Relaxed structures from a DFT study of the reaction Cu(hfac)2* → Cu(hfac)* + hfac* on Al-terminated θ-CuAl2(001) precovered with 3.8 CH3 per nm²

They can include metastable forms and reference structures, such as a clean host or a free molecule. Learned potentials proposed many of the starting structures, and made any amorphous part.

A slab (Al80C7Cu30H21), relaxed in rev-vdW-DF2 with the first 60 atoms held:
138
Lattice="13.5152 0 0 0 13.5152 0 0 0 25" pbc="T T F"
Al 2.275 0.068 6
Al 5.474 0.428 6
Al 13.447 2.275 6
Al 3.131 2.635 6
Al 7.681 2.771 6
Al 10.88 3.131 6
Al 5.338 4.978 6
Al 8.537 5.338 6
Al 13.087 5.474 6
Al 2.771 5.834 6
Al 10.744 7.681 6
Al 0.428 8.041 6
Al 4.978 8.177 6
Al 8.177 8.537 6
Al 2.635 10.384 6
Al 5.834 10.744 6
Al 10.384 10.88 6
Al 0.068 11.24 6
Al 8.041 13.087 6
Al 11.24 13.447 6
Cu 0 0 7.218
Cu 9.461 1.352 7.218
Cu 5.406 2.703 7.218
Cu 1.352 4.055 7.218
Cu 10.812 5.406 7.218
Cu 6.758 6.758 7.218
Cu 2.703 8.109 7.218
Cu 12.164 9.461 7.218
Cu 8.109 10.812 7.218
Cu 4.055 12.164 7.218
Al 3.987 0.924 8.435
Al 7.186 1.284 8.435
Al 11.736 1.419 8.435
Al 1.419 1.779 8.435
Al 9.393 3.627 8.435
Al 12.591 3.987 8.435
Al 3.627 4.122 8.435
Al 6.826 4.482 8.435
Al 1.284 6.33 8.435
Al 4.482 6.69 8.435
Al 9.033 6.826 8.435
Al 12.232 7.186 8.435
Al 6.69 9.033 8.435
Al 9.889 9.393 8.435
Al 0.924 9.529 8.435
Al 4.122 9.889 8.435
Al 12.096 11.736 8.435
Al 1.779 12.096 8.435
Al 6.33 12.232 8.435
Al 9.529 12.591 8.435
Cu 0 0 9.653
Cu 9.461 1.352 9.653
Cu 5.406 2.703 9.653
Cu 1.352 4.055 9.653
Cu 10.812 5.406 9.653
Cu 6.758 6.758 9.653
Cu 2.703 8.109 9.653
Cu 12.164 9.461 9.653
Cu 8.109 10.812 9.653
Cu 4.055 12.164 9.653
Al 5.475 0.418 10.789
Al 13.44 2.287 10.81
Al 3.138 2.62 10.816
Al 7.667 2.817 10.796
Al 10.895 3.138 10.808
Al 5.35 4.995 10.828
Al 8.527 5.371 10.818
Al 13.121 5.543 10.754
Al 2.773 5.857 10.843
Al 2.616 10.369 10.773
Al 0.091 11.207 10.768
Al 7.989 13.084 10.772
Al 11.23 13.391 10.79
Al 2.281 0.051 10.857
Al 10.718 7.683 10.89
Al 0.451 8.093 10.905
Al 4.953 8.13 10.901
Al 8.213 8.511 10.859
Al 5.834 10.745 10.865
Al 10.365 10.81 10.855
Cu 0.027 0.014 12.129
Cu 9.448 1.365 12.107
Cu 5.43 2.724 12.113
Cu 1.376 4.079 12.106
Cu 10.774 5.41 12.116
Cu 4.066 12.17 12.136
Cu 6.741 6.722 12.183
Cu 2.661 8.054 12.203
Cu 12.143 9.429 12.165
Cu 8.107 10.815 12.152
Al 3.719 4.362 12.941
Al 7.089 1.046 12.991
Al 9.158 3.625 12.967
Al 12.442 7.046 12.982
Al 6.595 9.061 13.007
Al 1.694 11.803 12.986
Al 12.122 11.78 13.04
Al 9.567 12.654 13.031
Al 3.999 0.936 13.102
Al 11.763 1.522 13.056
Al 1.511 1.785 13.082
Al 12.621 4.023 13.073
Al 4.074 9.895 13.057
Al 6.536 4.49 13.548
Al 8.826 6.269 13.461
Al 10.071 9.979 13.519
Al 6.222 11.971 13.544
Al 1.505 6.169 13.561
Al 4.564 6.96 13.58
Al 0.807 9.234 13.561
C 9.127 6.568 15.401
C 6.299 4.246 15.523
C 1.616 5.821 15.533
C 4.732 7.354 15.54
C 9.923 9.792 15.491
C 6.214 11.777 15.535
H 10.099 7.037 15.607
C 0.618 9.184 15.551
H 6.913 3.382 15.829
H 5.256 4.035 15.804
H 2.254 4.953 15.762
H 5.766 7.626 15.805
H 4.077 8.188 15.839
H 8.964 9.36 15.809
H 0.601 5.6 15.903
H 9.127 5.572 15.871
H 8.339 7.169 15.878
H 0.09 8.299 15.934
H 10.739 9.19 15.916
H 0.056 10.081 15.862
H 5.934 10.773 15.886
H 9.993 10.806 15.915
H 7.218 12.008 15.927
H 1.608 9.229 16.032
H 5.509 12.502 15.975
H 6.638 5.121 16.096
H 4.452 6.473 16.136
H 1.997 6.685 16.094
